Relaxed structures from a DFT study of an adlayer of EtCp on Si-terminated NiSi2(111)

They can include metastable forms and reference structures, such as a clean host or a free molecule. Learned potentials proposed many of the starting structures, and made any amorphous part.

A slab (C42H54Ni36Si72), relaxed in rev-vdW-DF2 with the first 54 atoms held:
204
Lattice="11.5344 0 0 -5.7672 9.9891 0 0 0 32.5" pbc="T T F"
Si 0 2.22 6
Si 3.845 2.22 6
Si 7.69 2.22 6
Si -1.922 5.55 6
Si 1.922 5.55 6
Si 5.767 5.55 6
Si -3.845 8.879 6
Si 0 8.879 6
Si 3.845 8.879 6
Ni 1.922 1.11 6.785
Ni 5.767 1.11 6.785
Ni 9.612 1.11 6.785
Ni 0 4.44 6.785
Ni 3.845 4.44 6.785
Ni 7.69 4.44 6.785
Ni -1.922 7.769 6.785
Ni 1.922 7.769 6.785
Ni 5.767 7.769 6.785
Si 0 0 7.57
Si 3.845 0 7.57
Si 7.69 0 7.57
Si -1.922 3.33 7.57
Si 1.922 3.33 7.57
Si 5.767 3.33 7.57
Si -3.845 6.659 7.57
Si 0 6.659 7.57
Si 3.845 6.659 7.57
Si 1.922 1.11 9.139
Si 5.767 1.11 9.139
Si 9.612 1.11 9.139
Si 0 4.44 9.139
Si 3.845 4.44 9.139
Si 7.69 4.44 9.139
Si -1.922 7.769 9.139
Si 1.922 7.769 9.139
Si 5.767 7.769 9.139
Ni 0 0 9.924
Ni 3.845 0 9.924
Ni 7.69 0 9.924
Ni -1.922 3.33 9.924
Ni 1.922 3.33 9.924
Ni 5.767 3.33 9.924
Ni -3.845 6.659 9.924
Ni 0 6.659 9.924
Ni 3.845 6.659 9.924
Si 0 2.22 10.709
Si 3.845 2.22 10.709
Si 7.69 2.22 10.709
Si -1.922 5.55 10.709
Si 1.922 5.55 10.709
Si 5.767 5.55 10.709
Si -3.845 8.879 10.709
Si 0 8.879 10.709
Si 3.845 8.879 10.709
Si -1.911 3.326 12.296
Si 1.944 3.341 12.281
Si 5.821 3.315 12.299
Si -3.821 6.617 12.29
Si 0.021 6.629 12.296
Si 3.868 6.637 12.305
Si -1.872 9.956 12.269
Si 1.961 9.97 12.299
Si 5.78 9.962 12.274
Ni 0.006 2.216 13.018
Ni 3.891 2.211 13.007
Ni 5.794 5.521 13.046
Ni -3.806 8.835 13.005
Ni 0.038 8.844 13.018
Ni 7.743 2.197 13.1
Ni -1.903 5.528 13.059
Ni 1.937 5.537 13.066
Ni 3.88 8.86 13.05
Si 1.948 1.09 13.589
Si 5.804 1.08 13.797
Si 3.876 4.429 13.85
Si -1.878 7.736 13.844
Si 5.805 7.731 13.845
Si 1.958 7.753 13.849
Si 9.661 1.082 13.876
Si 0.01 4.427 13.873
Si 7.712 4.43 13.908
Si 0.014 2.248 15.425
Si 3.896 2.223 15.396
Si -3.761 8.819 15.378
Si 7.742 2.195 15.541
Si 1.925 5.541 15.532
Si 5.78 5.522 15.54
Si 0.074 8.821 15.455
Si 3.92 8.823 15.486
Si -1.925 5.555 15.562
Ni 1.934 1.121 15.754
Ni 5.783 1.056 16.048
Ni 3.838 4.408 16.116
Ni 5.853 7.737 16.115
Ni -1.855 7.769 16.121
Ni 2.002 7.774 16.116
Ni 9.75 1.04 16.175
Ni -0.005 4.404 16.157
Ni 7.685 4.429 16.193
Si 3.789 0.059 16.776
Si -5.528 9.944 16.828
Si 1.959 3.204 16.947
Si 7.671 0.015 16.969
Si 5.716 3.249 16.987
Si 9.583 3.346 17.038
Si 0.057 6.643 16.995
Si 3.879 6.616 16.999
Si -3.771 6.714 17.167
C 9.838 0.977 18.191
C 2.742 0.662 18.291
C 1.347 0.02 18.512
H 7.023 2.243 18.534
C 2.47 2.159 18.612
H 1.511 5.884 18.64
C 8.573 0.319 18.721
H 10.657 0.443 18.687
H 5.31 6.004 18.686
H -4.352 8.935 18.729
C 9.871 2.393 18.758
C 6.099 2.763 18.844
H 3.395 2.688 18.891
C 0.558 6.418 18.861
C 4.331 6.482 18.898
H -1.479 8.12 18.94
H -0.63 2.704 18.982
H 3.003 9.252 18.968
H 3.311 0.312 19.169
H -2.753 5.835 19.151
C -3.313 6.794 19.158
H 5.069 8.606 19.153
H 7.045 4.727 19.302
H 1.443 8.454 19.336
H 5.081 0.842 19.506
H -0.681 4.614 19.467
C -2.362 7.878 19.524
C 4.511 7.784 19.584
C 0.918 0.789 19.707
C 6.449 3.912 19.685
H 3.369 4.609 19.748
C 0.852 7.614 19.68
C 5.361 1.863 19.763
C 1.557 1.984 19.788
C -0.262 5.571 19.762
C 8.312 1.111 19.949
C 3.603 5.659 19.897
C 9.045 2.258 19.997
C 7.243 6.837 20.293
H 6.382 6.196 20.423
H 0.233 0.398 20.461
H 7.654 0.764 20.746
H 1.076 3.858 20.727
C -2.73 8.445 20.702
C 3.941 7.726 20.815
C 5.942 3.739 20.934
H 8.734 4.159 20.948
C 0.331 7.459 20.928
C 5.29 2.44 21.005
C 1.574 2.901 20.965
C -0.373 6.186 20.97
C 3.413 6.385 21.039
H 2.63 3.173 21.132
C 9.207 3.186 21.166
C -3.939 7.804 21.187
H -2.203 9.249 21.214
H -1.253 3.412 21.267
H 3.907 8.544 21.537
H 0.011 9.39 21.728
H 6.033 4.438 21.766
H -0.923 5.805 21.833
H 3.893 1.196 22.052
H -0.024 1.948 22.128
C 0.476 8.447 22.051
H 1.548 8.685 22.184
C 4.794 1.794 22.274
C 1.007 2.306 22.253
H 2.703 4.834 22.308
C 2.834 5.922 22.342
H -5.198 9.149 22.264
C -4.7 8.173 22.423
H 7.604 2.451 22.451
C 8.685 2.643 22.493
H 1.821 6.332 22.458
H 5.555 1.069 22.611
H 1.613 1.45 22.591
H 6.025 7.444 22.563
H 9.184 1.697 22.758
H 1 3.056 23.059
H 3.736 3.465 23.215
H 8.868 3.364 23.305
H -1.188 7.767 23.278
C 4.516 2.731 23.448
C -0.125 8.018 23.387
H 4.677 5.888 23.525
C 3.661 6.308 23.573
H -3.079 9.034 23.617
H 5.421 3.285 23.742
H 3.754 7.4 23.672
C -3.863 8.266 23.7
H 0.385 7.134 23.799
H -3.371 7.305 23.921
H -0.042 8.824 24.132
H 4.182 2.154 24.324
H 3.186 5.931 24.492
H -4.495 8.529 24.562

A slab (C42H54Ni36Si72), relaxed in rev-vdW-DF2 with the first 54 atoms held:
204
Lattice="11.5344 0 0 -5.7672 9.9891 0 0 0 32.5" pbc="T T F"
Si 0 2.22 6
Si 3.845 2.22 6
Si 7.69 2.22 6
Si -1.922 5.55 6
Si 1.922 5.55 6
Si 5.767 5.55 6
Si -3.845 8.879 6
Si 0 8.879 6
Si 3.845 8.879 6
Ni 1.922 1.11 6.785
Ni 5.767 1.11 6.785
Ni 9.612 1.11 6.785
Ni 0 4.44 6.785
Ni 3.845 4.44 6.785
Ni 7.69 4.44 6.785
Ni -1.922 7.769 6.785
Ni 1.922 7.769 6.785
Ni 5.767 7.769 6.785
Si 0 0 7.57
Si 3.845 0 7.57
Si 7.69 0 7.57
Si -1.922 3.33 7.57
Si 1.922 3.33 7.57
Si 5.767 3.33 7.57
Si -3.845 6.659 7.57
Si 0 6.659 7.57
Si 3.845 6.659 7.57
Si 1.922 1.11 9.139
Si 5.767 1.11 9.139
Si 9.612 1.11 9.139
Si 0 4.44 9.139
Si 3.845 4.44 9.139
Si 7.69 4.44 9.139
Si -1.922 7.769 9.139
Si 1.922 7.769 9.139
Si 5.767 7.769 9.139
Ni 0 0 9.924
Ni 3.845 0 9.924
Ni 7.69 0 9.924
Ni -1.922 3.33 9.924
Ni 1.922 3.33 9.924
Ni 5.767 3.33 9.924
Ni -3.845 6.659 9.924
Ni 0 6.659 9.924
Ni 3.845 6.659 9.924
Si 0 2.22 10.709
Si 3.845 2.22 10.709
Si 7.69 2.22 10.709
Si -1.922 5.55 10.709
Si 1.922 5.55 10.709
Si 5.767 5.55 10.709
Si -3.845 8.879 10.709
Si 0 8.879 10.709
Si 3.845 8.879 10.709
Si -1.907 3.329 12.296
Si 1.944 3.344 12.284
Si 5.826 3.316 12.303
Si -3.814 6.619 12.291
Si 0.028 6.63 12.295
Si 3.874 6.635 12.304
Si -5.753 9.969 12.274
Si -1.87 9.96 12.27
Si 1.964 9.97 12.297
Ni 0.005 2.223 13.03
Ni 3.893 2.213 13.008
Ni 5.804 5.523 13.048
Ni -3.805 8.839 13.003
Ni 0.041 8.846 13.016
Ni 3.883 8.858 13.044
Ni 7.75 2.194 13.102
Ni -1.893 5.53 13.055
Ni 1.942 5.54 13.066
Si 1.949 1.092 13.593
Si 5.807 1.081 13.793
Si 3.881 4.437 13.846
Si -1.877 7.737 13.832
Si 5.809 7.733 13.847
Si 1.961 7.753 13.849
Si 9.665 1.077 13.881
Si 0.017 4.438 13.894
Si 7.726 4.431 13.9
Si 3.895 2.235 15.394
Si 0.002 2.265 15.444
Si -3.765 8.833 15.375
Si 7.756 2.187 15.544
Si 5.801 5.531 15.547
Si 1.942 5.554 15.549
Si 0.078 8.823 15.451
Si 3.923 8.821 15.468
Si -1.903 5.566 15.566
Ni 1.92 1.137 15.759
Ni 5.787 1.057 16.041
Ni 3.858 4.429 16.111
Ni 5.855 7.749 16.122
Ni -1.854 7.78 16.1
Ni 2.007 7.782 16.117
Ni 9.753 1.014 16.184
Ni 0.014 4.43 16.184
Ni 7.714 4.427 16.179
Si 3.783 0.072 16.755
Si 1.97 3.213 16.944
Si 5.736 3.259 16.943
Si -5.533 9.941 16.864
Si 7.666 0 16.974
Si 9.607 3.324 17.039
Si 0.078 6.679 17.033
Si 3.901 6.666 17.017
Si -3.781 6.71 17.14
C 9.854 0.869 18.209
C 2.752 0.657 18.285
C 1.363 0.015 18.533
H 7.088 2.345 18.515
C 2.489 2.154 18.601
C 8.563 0.243 18.734
H 10.647 0.309 18.725
C 9.896 2.3 18.741
H -1.482 8.155 18.682
C 6.125 2.808 18.793
H 1.488 6.041 18.754
H 5.232 5.982 18.767
H -4.345 8.93 18.757
H 3.428 2.661 18.871
C 4.233 6.444 18.93
C 0.492 6.516 18.937
H -0.607 2.611 18.974
H 2.955 9.175 19.013
H -2.709 5.851 19.09
C -3.267 6.815 19.105
H 3.341 0.323 19.153
H 3.098 4.5 19.214
H -0.675 4.612 19.33
H 6.94 4.825 19.272
H 5.177 0.841 19.411
C -2.282 7.895 19.367
C 6.376 3.98 19.639
C 0.952 0.796 19.724
C 5.397 1.873 19.68
C 3.401 5.445 19.651
C -0.306 5.55 19.734
H 1.315 8.52 19.659
C 1.588 1.994 19.788
H 5.045 8.408 19.766
C 8.279 1.089 19.921
C 4.407 7.542 19.932
C 0.738 7.632 19.892
C 9.034 2.221 19.957
C 7.422 6.85 20.348
H 0.272 0.419 20.488
H 6.591 6.194 20.567
C -2.505 8.445 20.582
H 7.564 0.802 20.692
H 1.06 3.876 20.664
H 8.708 4.184 20.738
C 5.241 2.449 20.913
C 1.574 2.939 20.942
C 5.828 3.78 20.866
C 3.184 5.879 20.916
C -0.428 6.014 21.006
H -1.927 9.247 21.037
H 2.618 3.241 21.124
C 9.152 3.227 21.061
C 3.828 7.167 21.112
C 0.242 7.298 21.12
H -1.309 3.446 21.188
C -3.614 7.777 21.22
H 5.837 4.481 21.7
H 2.62 5.366 21.694
H -0.951 5.515 21.822
H 3.736 1.289 21.899
H 4.939 9.637 21.956
H -0.064 2.045 22.094
H 3.189 9.803 22.071
C 4.681 1.799 22.152
C 0.976 2.375 22.229
H 7.516 2.526 22.327
H 1.176 8.776 22.347
C 8.57 2.82 22.412
C 0.316 8.088 22.393
H 5.371 0.997 22.474
C 3.894 7.791 22.476
H -0.578 8.732 22.477
C 4.057 9.303 22.518
H 1.551 1.505 22.588
C -4.02 8.038 22.644
H 6.539 8.545 22.683
H 9.125 1.977 22.848
H 0.98 3.137 23.024
H 4.722 7.309 23.029
H 2.989 7.507 23.033
H 3.791 3.581 23.06
H 8.624 3.661 23.12
H 6.731 6.048 23.101
H -3.299 8.746 23.089
C 4.456 2.747 23.332
H -3.093 6.265 23.51
C 7.462 6.767 23.5
H 1.19 6.485 23.612
H 4.167 9.661 23.554
H 5.405 3.181 23.683
C 0.382 7.23 23.663
H -0.559 6.683 23.82
H 4.001 2.213 24.178
H 7.181 6.995 24.54
H 0.551 7.857 24.551
